Relaxed structures: MnF2

One point defect at a time was put into MnF2: F vacancy (3-fold site); Mn vacancy; Li interstitial. The perfect cell has 24 atoms. Its lattice was held, and the atoms relaxed.

MnF2 (Pnma), spin-polarized, not the ground state, relaxed in r2SCAN:
{"group": "Pnma", "cell": {"a": 5.55, "b": 3.464, "c": 6.709}, "sites": [["F", "4c", 0.0044, 0.25, 0.8468], ["F", "4c", 0.1362, 0.25, 0.413], ["Mn", "4c", 0.243, 0.25, 0.0982]]}

A neutral F vacancy (3-fold site) in MnF2 (Pnma), 24-atom cell, spin-polarized, not the ground state, relaxed in r2SCAN:
23
Lattice="-5.5502 3.464 0 5.5502 3.464 0 0 -3.464 -6.7088" pbc="T T T"
F -3.561 -0.881 -6.116
F 1.989 -0.851 -6.116
Mn -1.33 -0.842 -6.055
Mn -1.33 2.574 -6.055
F 0.009 -2.598 -5.709
F -2.762 0.866 -4.391
F 2.828 0.866 -4.387
Mn 1.442 -0.854 -4.002
F -0.72 -0.793 -4.01
F -0.72 2.525 -4.01
Mn 1.442 2.586 -4.002
F 0.744 4.33 -2.803
Mn -1.462 0.866 -2.672
F 0.757 0.866 -2.715
Mn -1.387 4.33 -2.714
F -2.735 2.644 -2.355
F 2.816 2.552 -2.355
F -0.03 2.651 -1.021
F -0.03 6.009 -1.021
Mn 1.35 0.866 -0.646
F 3.515 4.33 -0.598
F -2.028 4.33 -0.529
Mn 1.24 4.33 -0.489

A neutral F vacancy (3-fold site) in MnF2 (Pnma), 24-atom cell, spin-polarized, not the ground state, relaxed in PBEsol:
23
Lattice="-5.4533 3.4945 0 5.4533 3.4945 0 0 -3.4945 -6.858" pbc="T T T"
F -3.474 -0.91 -6.189
Mn -1.29 -0.82 -6.223
F 1.979 -0.837 -6.189
Mn -1.29 2.568 -6.223
F -0.045 -2.621 -5.881
F -2.776 0.874 -4.444
F 2.722 0.874 -4.414
F -0.669 -0.727 -4.21
F -0.669 2.474 -4.21
Mn 1.43 -0.866 -4.065
Mn 1.43 2.614 -4.065
F 0.65 4.368 -2.895
Mn -1.444 0.874 -2.768
Mn -1.395 4.368 -2.786
F 0.706 0.874 -2.678
F 2.826 2.578 -2.452
F -2.627 2.664 -2.452
F 0.032 2.719 -0.991
F 0.032 6.018 -0.991
F 3.436 4.368 -0.685
Mn 1.284 0.874 -0.616
F -2.047 4.368 -0.564
Mn 1.236 4.368 -0.448

A neutral F vacancy (3-fold site) in MnF2 (Pnma), 24-atom cell, spin-polarized, not the ground state, relaxed in r2SCAN+rVV10:
23
Lattice="-5.5582 3.4313 0 5.5582 3.4313 0 0 -3.4313 -6.6274" pbc="T T T"
F -3.576 -0.872 -6.07
F 1.982 -0.844 -6.07
Mn -1.333 -0.84 -5.959
Mn -1.333 2.556 -5.959
F 0.044 -2.573 -5.617
F -2.741 0.858 -4.352
F 2.864 0.858 -4.359
Mn 1.437 -0.844 -3.975
Mn 1.437 2.56 -3.975
F -0.736 -0.8 -3.924
F -0.736 2.516 -3.924
F 0.77 4.289 -2.766
F 0.77 0.858 -2.724
Mn -1.381 4.289 -2.657
Mn -1.461 0.858 -2.618
F 2.784 2.521 -2.298
F -2.774 2.626 -2.298
F -0.059 2.612 -1.036
F -0.059 5.966 -1.036
Mn 1.37 0.858 -0.669
F 3.533 4.289 -0.562
F -2.007 4.289 -0.499
Mn 1.242 4.289 -0.519

A neutral Mn vacancy in MnF2 (Pnma), 24-atom cell, spin-polarized, not the ground state, relaxed in r2SCAN:
23
Lattice="-5.5502 3.464 0 5.5502 3.464 0 0 -3.464 -6.7088" pbc="T T T"
F 1.282 2.135 -6.188
F 0.054 -2.369 -5.959
Mn -1.426 -0.675 -5.993
F 2.169 -0.732 -5.996
Mn -1.261 2.895 -5.392
F -0.667 0.98 -5.191
F 3.092 1.317 -4.71
F -3.132 0.337 -4.65
Mn -4.131 2.101 -4.095
Mn 1.588 2.196 -4.07
F -0.533 -1.185 -3.685
F 0.128 3.219 -3.637
F -2.266 2.717 -3.497
F 1.041 0.7 -3.028
Mn -1.396 4.51 -2.296
F 2.503 2.583 -2.224
F -4.203 1.693 -2.063
Mn 0.869 0.168 -0.969
F 0.039 3.229 -0.902
F -2.624 3.832 -0.761
Mn 1.807 3.903 -0.755
F -0.854 5.961 -0.798
F -2.092 1.243 -0.567

A neutral Mn vacancy in MnF2 (Pnma), 24-atom cell, spin-polarized, not the ground state, relaxed in PBEsol:
23
Lattice="-5.4533 3.4945 0 5.4533 3.4945 0 0 -3.4945 -6.858" pbc="T T T"
F 0.057 -2.316 -6.3
Mn -1.608 -0.868 -6.289
F 1.435 2.382 -6.265
Mn -1.119 2.852 -6.063
F -0.504 0.812 -5.852
F 2.09 -0.701 -5.575
F 3.115 1.501 -4.561
F -3.063 0.443 -4.438
F -0.176 2.986 -4.222
Mn 1.512 2.311 -4.106
F -0.175 -1.488 -3.866
Mn -3.796 2.233 -3.762
F 0.808 0.732 -3.295
F -2.253 2.959 -3.055
Mn -1.33 4.64 -2.378
F 2.292 2.337 -2.14
F 1.453 4.948 -2.081
F -0.159 2.985 -1.269
Mn 0.962 0.82 -1.184
F 4.939 2.646 -1.18
F -2.507 4.045 -0.647
Mn 1.283 4.033 -0.309
F 3.267 4.322 -0.312

A neutral Mn vacancy in MnF2 (Pnma), 24-atom cell, spin-polarized, not the ground state, relaxed in r2SCAN+rVV10:
23
Lattice="-5.5582 3.4313 0 5.5582 3.4313 0 0 -3.4313 -6.6274" pbc="T T T"
F 1.299 2.121 -6.125
F 0.061 -2.337 -5.863
Mn -1.43 -0.658 -5.903
F 2.175 -0.745 -5.938
Mn -1.278 2.863 -5.312
F -0.618 0.979 -5.105
F 3.09 1.272 -4.662
F -3.109 0.343 -4.604
Mn -4.168 2.081 -4.068
Mn 1.585 2.171 -4.037
F -0.565 -1.15 -3.642
F 0.132 3.208 -3.585
F -2.273 2.665 -3.433
F 1.036 0.683 -2.987
Mn -1.395 4.444 -2.268
F 2.513 2.554 -2.207
F -4.23 1.686 -2.049
Mn 0.859 0.192 -0.957
F 0.045 3.183 -0.891
Mn 1.817 3.868 -0.759
F -0.856 5.902 -0.769
F -2.632 3.807 -0.737
F -2.084 1.241 -0.585

A neutral Li interstitial in MnF2 (Pnma), 24-atom cell, spin-polarized, not the ground state, relaxed in r2SCAN:
25
Lattice="-5.5502 3.464 0 5.5502 3.464 0 0 -3.464 -6.7088" pbc="T T T"
F -3.631 -0.858 -6.234
F 1.841 -0.858 -6.176
Mn -1.421 2.606 -5.939
F -0.12 -2.533 -5.631
F -0.12 0.817 -5.631
Mn -1.722 -0.858 -5.309
F 2.967 0.679 -4.5
F -2.583 1.069 -4.5
Mn 1.503 -0.858 -4.036
F -0.601 2.606 -3.866
Mn 1.557 2.606 -3.928
F -0.539 -0.858 -3.672
Mn -1.305 0.87 -2.658
F 0.928 0.864 -2.686
Mn -1.305 4.342 -2.658
F 0.928 4.349 -2.686
F -2.684 2.606 -2.435
F 2.911 2.606 -2.388
F -0.272 2.606 -1.175
F -0.152 6.07 -0.988
Li -2.095 2.606 -0.839
Mn 1.15 0.938 -0.578
Mn 1.15 4.275 -0.578
F 3.373 4.3 -0.612
F -2.177 4.377 -0.612

A neutral Li interstitial in MnF2 (Pnma), 24-atom cell, spin-polarized, not the ground state, relaxed in PBEsol:
25
Lattice="-5.4533 3.4945 0 5.4533 3.4945 0 0 -3.4945 -6.858" pbc="T T T"
F -3.506 -0.865 -6.294
F 1.859 -0.865 -6.21
Mn -1.395 2.629 -6.131
F -0.189 -2.554 -5.81
F -0.189 0.823 -5.811
Mn -1.52 -0.865 -5.495
F -2.571 0.91 -4.525
F 2.882 0.854 -4.525
Mn 1.577 -0.865 -4.103
F -0.596 2.629 -4.045
Mn 1.491 2.629 -4.013
F -0.442 -0.865 -3.782
Mn -1.268 0.86 -2.72
F 0.88 0.923 -2.679
F 0.879 4.335 -2.68
Mn -1.268 4.399 -2.72
F -2.577 2.629 -2.54
F 2.918 2.629 -2.535
F -0.306 2.629 -1.082
F -0.111 6.124 -0.973
Li -2.187 2.629 -0.874
F 3.247 4.311 -0.706
F -2.206 4.442 -0.706
Mn 1.11 0.972 -0.57
Mn 1.11 4.287 -0.57

A neutral Li interstitial in MnF2 (Pnma), 24-atom cell, spin-polarized, not the ground state, relaxed in r2SCAN+rVV10:
25
Lattice="-5.5582 3.4313 0 5.5582 3.4313 0 0 -3.4313 -6.6274" pbc="T T T"
F -3.628 -0.85 -6.179
F 1.861 -0.85 -6.142
Mn -1.413 2.582 -5.849
F -0.045 -2.511 -5.516
F -0.045 0.811 -5.516
Mn -1.717 -0.85 -5.25
F 2.977 0.668 -4.463
F -2.581 1.064 -4.463
Mn 1.463 -0.85 -4.029
Mn 1.537 2.582 -3.921
F -0.642 2.582 -3.79
F -0.577 -0.85 -3.599
F 0.917 0.86 -2.689
F 0.917 4.303 -2.689
Mn -1.331 0.863 -2.614
Mn -1.331 4.3 -2.614
F -2.748 2.582 -2.387
F 2.855 2.582 -2.327
F -0.278 2.582 -1.157
F -0.148 6.013 -0.981
Li -2.097 2.582 -0.827
Mn 1.167 0.928 -0.601
Mn 1.167 4.235 -0.601
F -2.131 4.334 -0.569
F 3.427 4.261 -0.569
